Relaxed structures: Pt2Ge on InAs(001)

The contact is strained to fit the semiconductor's face, in one or more orientations, and the learned potential PET-MAD chose the terminations. DFT then relaxed each cell, with the semiconductor's middle held.

A periodic cell with two interfaces (As49Ge40In54Pt81), relaxed in r2SCAN:
224
Lattice="4.319 8.6379 0 -8.6379 8.6379 0 -0.4988 1.833 43.3382" pbc="T T T"
In -2.16 6.478 0.763
In 2.159 6.478 0.763
In -6.478 10.797 0.763
In -2.159 10.797 0.763
In 2.159 10.797 0.763
In -2.16 15.116 0.763
As -2.16 4.319 2.291
As -6.478 8.638 2.291
As -2.16 8.638 2.291
As 2.159 8.638 2.291
As -6.478 12.957 2.291
As -2.159 12.957 2.291
In 0 4.319 3.817
In -4.319 8.638 3.817
In 0 8.638 3.817
In -4.319 12.957 3.817
In 0 12.957 3.817
In -4.319 17.276 3.817
As 0 2.16 5.344
As -4.319 6.478 5.344
As 0 6.478 5.344
As -4.319 10.797 5.344
As 0 10.797 5.344
As -4.319 15.116 5.344
In -2.155 6.434 6.866
In 2.15 6.475 6.887
In -2.157 10.818 6.859
In 2.165 10.785 6.887
In -6.484 10.857 6.893
In -2.163 15.121 6.853
As -6.586 8.649 8.338
As -2.104 8.626 8.315
As -2.15 4.296 8.437
As 2.187 8.63 8.417
As -2.147 12.977 8.391
As -6.516 12.999 8.475
In -4.34 8.632 9.67
In 0.011 8.6 9.908
In -0.007 12.911 9.95
In -4.284 13.131 9.935
In -4.333 17.263 10.027
In -0.048 4.305 10.062
As -4.532 10.808 11.128
As -4.296 6.568 11.286
As -0.028 10.72 11.495
As -0.067 2.119 11.619
As 0.079 6.506 11.551
As -4.218 15.172 11.659
In -2.433 10.504 12.619
In -2.195 6.842 12.878
In -6.226 7.114 13.032
In -6.406 10.809 13.064
In 2.094 10.266 13.176
In 2.208 6.415 13.253
As -3.846 4.489 14.09
Pt -2.909 8.798 14.634
Pt -4.018 11.511 14.638
Pt -6.452 12.827 14.833
Pt -5.736 8.994 14.938
Ge -0.238 3.962 15.014
Pt 1.552 8.403 15.064
Ge -3.196 13.731 15.238
Pt -2.037 5.606 15.29
Pt -5.239 6.025 15.334
Pt 0.575 11.079 15.393
Ge -0.808 7.961 15.484
Ge -8.029 8.539 15.507
Ge -1.847 10.972 15.539
Pt -1.006 1.781 15.735
Pt -5.156 15.21 15.75
Pt 0.642 5.988 16.374
Pt -7.094 10.82 16.948
Ge -4.887 9.513 17.205
Pt -1.019 12.65 17.273
Ge -6.06 13.173 17.36
Ge -3.994 6.272 17.469
Pt -6.267 7.485 17.483
Pt 0.058 9.282 17.507
Pt -0.641 3.812 17.655
Pt -1.612 6.992 17.73
Ge 1.95 7.698 17.699
Pt -2.599 10.204 17.712
Ge 1.375 11.477 17.662
Pt -3.673 13.844 17.679
Pt -4.487 17.271 17.897
Pt -4.878 11.465 18.756
Pt -2.904 4.792 19.178
Pt -3.823 8.14 19.204
Ge -2.551 12.319 19.277
Ge 0.292 2.013 19.355
Pt 2.221 9.991 19.517
Ge -0.591 5.501 19.563
Pt -5.492 15.059 19.583
Ge -1.541 8.898 19.654
Pt -0.351 11.184 19.66
Pt -7.129 12.806 19.652
Pt -1.1 14.432 19.735
Ge -3.172 15.805 19.676
Pt 0.607 7.633 19.799
Pt -6.264 9.367 19.791
Pt -3.001 10.547 21.014
Pt -1.068 3.497 21.105
Pt -2.058 6.854 21.189
Pt -3.586 13.66 21.169
Pt -4.557 17.379 21.21
Ge 1.083 11.183 21.648
Ge -5.917 13.25 21.733
Ge -4.317 6.354 21.797
Ge 1.905 7.942 21.812
Ge -5.089 9.626 21.875
Pt 0.408 5.781 22.044
Pt -0.551 9.207 21.97
Pt -7.238 10.967 22.029
Pt -1.112 12.632 21.972
Pt -6.588 7.48 22.104
Pt -2.743 4.833 23.135
Pt -4.438 11.758 23.232
Pt -3.278 8.427 23.264
Pt -5.021 15.338 23.34
Pt 2.781 10.042 23.375
Ge -2.081 10.689 23.427
Ge -0.298 3.676 23.451
Ge -2.773 13.922 23.534
Ge -1.292 6.923 23.686
Ge -8.036 8.847 23.831
Pt 0.916 7.933 24.033
Pt 0.265 11.048 23.996
Pt -6.755 13.125 24.117
Pt -4.989 6.402 24.191
Pt -5.735 9.388 24.319
Pt -1.569 3.462 25.499
Ge -3.573 4.809 25.53
Pt -1.554 12.502 25.454
Pt -3.21 10.101 25.552
Ge -5.3 11.534 25.636
Pt -4.108 13.79 25.593
Ge 2.461 6.628 25.653
Pt -0.018 5.892 25.775
Pt -2.649 7.125 25.865
Ge 1.625 9.925 25.862
Pt -7.644 10.94 25.916
Pt -2.487 16.119 26.008
Pt -4.959 17.361 26.086
Pt -0.624 9.141 26.156
Ge -4.591 8.363 26.756
Pt -6.456 13.328 27.228
Pt -4.878 5.92 27.328
Ge -0.109 3.972 27.417
Ge -1.771 10.941 27.478
Pt 0.65 11.758 27.51
Ge -1.042 7.113 27.725
Pt 1.382 7.793 27.732
Ge -7.391 9.261 27.741
Pt -4.035 11.871 27.755
Ge -3.081 14.423 27.762
Pt -5.139 9.553 28.792
Pt -0.668 9.283 29.113
Ge 1.715 10.118 29.099
Pt -1.666 12.834 29.247
Pt -5.016 17.261 29.217
Ge -3.626 5.146 29.251
Ge -6.196 14.685 29.291
Pt -1.466 3.826 29.369
Pt -6.303 11.932 29.616
Ge -3.073 8.843 29.846
Pt -1.892 6.664 29.982
Pt -3.789 14.849 30.094
As -8.451 10.78 30.178
Ge -3.966 12.347 30.3
In -5.978 7.822 30.615
Pt 0.505 11.692 30.845
Pt 0.588 5.424 30.872
Pt -2.073 10.795 31.104
In -0.02 8.154 31.56
Pt -4.926 10.23 31.584
In -5.025 16.537 31.909
In -1.245 13.38 32.017
In -1.645 4.312 32.08
Pt -2.641 8.344 32.255
In -6.626 12.27 32.401
Pt -0.254 1.868 32.643
As 1.487 10.308 32.69
Pt -3.804 12.58 32.8
Pt -2.713 15.392 32.909
As 1.518 6.344 33.084
As -6.688 9.311 33.204
As -2.686 6.298 33.522
As -2.587 10.409 33.555
In -4.578 14.551 34.627
In -5.103 6.237 34.777
In -0.218 10.574 34.856
In -0.468 6.288 34.959
In -4.898 10.394 34.99
In -0.429 1.732 35.212
As -0.494 12.722 36.402
As -4.83 16.713 36.448
As -0.485 4.051 36.465
As -4.811 8.24 36.501
As -0.463 8.435 36.468
As -4.853 12.61 36.451
In -2.658 3.992 37.994
In -6.977 8.311 37.994
In -2.658 8.311 37.994
In 1.661 8.311 37.994
In -6.977 12.63 37.994
In -2.658 12.63 37.994
As -2.658 6.152 39.521
As 1.661 6.152 39.521
As -6.977 10.471 39.521
As -2.658 10.471 39.521
As 1.661 10.471 39.521
As -2.658 14.79 39.521
In -0.499 1.833 41.048
In -4.818 6.152 41.048
In -0.499 6.152 41.048
In -4.818 10.471 41.048
In -0.499 10.471 41.048
In -4.818 14.79 41.048
As -0.499 3.992 42.575
As -4.818 8.311 42.575
As -0.499 8.311 42.575
As -4.818 12.63 42.575
As -0.499 12.63 42.575
As -4.818 16.949 42.575

A periodic cell with two interfaces (As35Ge31In41Pt65), relaxed in r2SCAN:
172
Lattice="4.319 8.6379 0 -8.6379 4.319 0 4.9366 0.3519 39.4673" pbc="T T T"
In -2.16 2.159 0.763
In -6.478 6.478 0.763
In -2.16 6.478 0.763
In 2.159 6.478 0.763
In -2.159 10.797 0.763
As -6.478 4.319 2.291
As -2.159 4.319 2.291
As 2.16 4.319 2.291
As -2.16 8.638 2.291
As 2.159 8.638 2.291
In -4.319 4.319 3.817
In 0 4.319 3.817
In -4.319 8.638 3.817
In 0 8.638 3.817
In 4.319 8.638 3.817
As 0 2.159 5.344
As -4.319 6.478 5.344
As 0 6.478 5.344
As -4.319 10.797 5.344
As 0 10.797 5.344
In -2.178 2.257 6.859
In 2.187 6.272 6.871
In -6.514 6.547 6.869
In -2.135 6.537 6.891
In -2.154 10.833 6.894
As 2.203 8.605 8.188
As -6.727 4.38 8.363
As -2.118 4.383 8.444
As -2.119 8.695 8.483
As 2.331 4.198 8.683
Pt 0.135 8.933 9.482
In -4.498 5.122 9.66
Pt 4.169 8.587 9.66
Pt -4.082 8.137 9.824
Pt -0.078 3.936 9.868
In 0.589 6.438 9.915
In 4.12 6.26 10.928
In -1.148 1.88 11.229
Pt -1.738 7.989 11.35
In -2.109 5.299 11.53
Pt 2.061 8.093 11.48
Ge -0.47 10.252 11.484
In -6.978 4.431 11.625
Pt -5.266 6.669 11.846
Ge 1.247 3.691 11.958
Pt -4.339 3.937 12.243
Pt 0.311 6.112 12.592
Ge -3.586 8.249 12.837
Pt -2.525 10.574 12.922
Pt 2.913 5.125 13.062
Pt -0.96 3.629 13.445
Pt 0.203 8.856 13.443
Pt 1.327 1.913 13.76
Pt 3.077 9.43 13.9
Ge 1.14 11.124 13.889
Ge 2.103 7.157 14.175
Ge 5.199 8.011 14.434
Ge -4.5 4.925 14.504
Ge -1.187 5.885 14.563
Pt -4.886 7.347 14.813
Pt -2.163 8.174 14.83
Ge 1.518 3.031 16.031
Pt 2.574 5.363 16.029
Pt 0.369 7.111 16.027
Ge -0.434 9.551 15.99
Pt -6.317 4.855 16.122
Pt -3.747 3.126 16.248
Pt -0.666 4.142 16.236
Pt -2.646 10.718 16.193
Pt -2.979 5.868 16.341
Ge 2.801 10.411 16.333
Pt 3.566 8 16.435
Ge -3.898 8.662 16.764
Pt -1.663 8.02 17.845
Pt 3.361 2.49 17.889
Pt 1.288 9.071 17.867
Pt 0.429 1.576 17.974
Ge 2.056 6.71 18.092
Ge -1.056 5.626 18.23
Ge 5.508 7.847 18.166
Ge -4.304 4.559 18.266
Pt 1.219 4.311 18.362
Pt -0.949 10.718 18.509
Pt -1.958 3.024 18.599
Pt -3.96 8.801 19.329
Pt -2.998 6.19 19.744
Pt 3.389 8.427 19.739
Pt 0.17 7.354 19.937
Pt 2.271 0.872 20.033
Ge 1.12 9.986 20.161
Ge -0.193 2.229 20.309
Ge 2.718 3.33 20.26
Ge -1.728 8.966 20.282
Pt 2.484 5.817 20.373
Pt 5.651 6.859 20.399
Pt -3.968 3.64 20.54
Pt -0.592 4.643 20.51
Ge -2.518 5.314 22.019
Ge 3.711 7.311 22.042
Pt -4.85 6.434 22.123
Pt 1.621 8.611 22.128
Pt -1.79 2.789 22.316
Pt 4.648 4.867 22.284
Ge 0.602 6.293 22.334
Pt -0.876 10.39 22.256
Ge -1.71 12.77 22.314
Pt 1.379 3.933 22.424
Pt -1.506 7.517 22.354
Pt 4.753 9.662 22.357
Pt -3.916 4.056 23.626
Pt 5.288 7.166 23.909
Ge 0.981 10.134 23.91
Ge 3.352 3.676 23.994
Pt 2.488 6.234 24.049
Ge -2.238 9.294 24.044
Ge -0.061 2.752 24.095
Pt 2.414 0.699 24.815
Ge -2.709 5.456 25.209
Pt -1.314 7.397 25.231
Pt -2.13 3.018 25.559
Pt 1.502 4.061 25.683
Ge 0.819 6.442 25.861
Pt 4.06 2.532 26.03
Pt 0.407 9.406 26.119
Ge 5.086 7.919 26.203
Pt 4.551 10.326 26.256
Pt -2.387 10.037 26.487
In -0.443 12.012 26.451
Pt 2.634 7.8 26.747
In 3.633 5.218 26.946
Pt -1.003 5.239 27.121
In -2.332 7.475 27.801
In 2.239 2.274 28.02
In 2.455 10.458 28.02
Pt -3.791 5.224 28.25
Pt 4.683 8.845 28.634
Pt 0.452 8.732 28.735
As -1.733 9.904 28.968
As 2.597 7.587 29.218
As -1.577 4.158 29.252
As 7.13 8.352 29.298
As 2.725 4.508 29.461
In 0.52 4.699 30.897
In 4.976 4.712 30.852
In -3.763 4.79 30.97
In 4.929 8.978 31.214
In 0.558 9.019 31.273
As 4.965 2.594 32.532
As 0.616 2.582 32.57
As 0.596 6.768 32.601
As 4.94 6.759 32.601
As 0.621 11.271 32.579
In 2.777 2.511 34.123
In -1.542 6.83 34.123
In 2.777 6.83 34.123
In 7.096 6.83 34.123
In 2.777 11.149 34.123
As -1.542 4.671 35.65
As 2.777 4.671 35.65
As -1.542 8.99 35.65
As 2.777 8.99 35.65
As 7.096 8.99 35.65
In -3.701 4.671 37.177
In 0.618 4.671 37.177
In 4.937 4.671 37.177
In 0.618 8.99 37.177
In 4.937 8.99 37.177
As 0.618 2.511 38.704
As 4.937 2.511 38.704
As 0.618 6.83 38.704
As 4.937 6.83 38.704
As 0.618 11.149 38.704
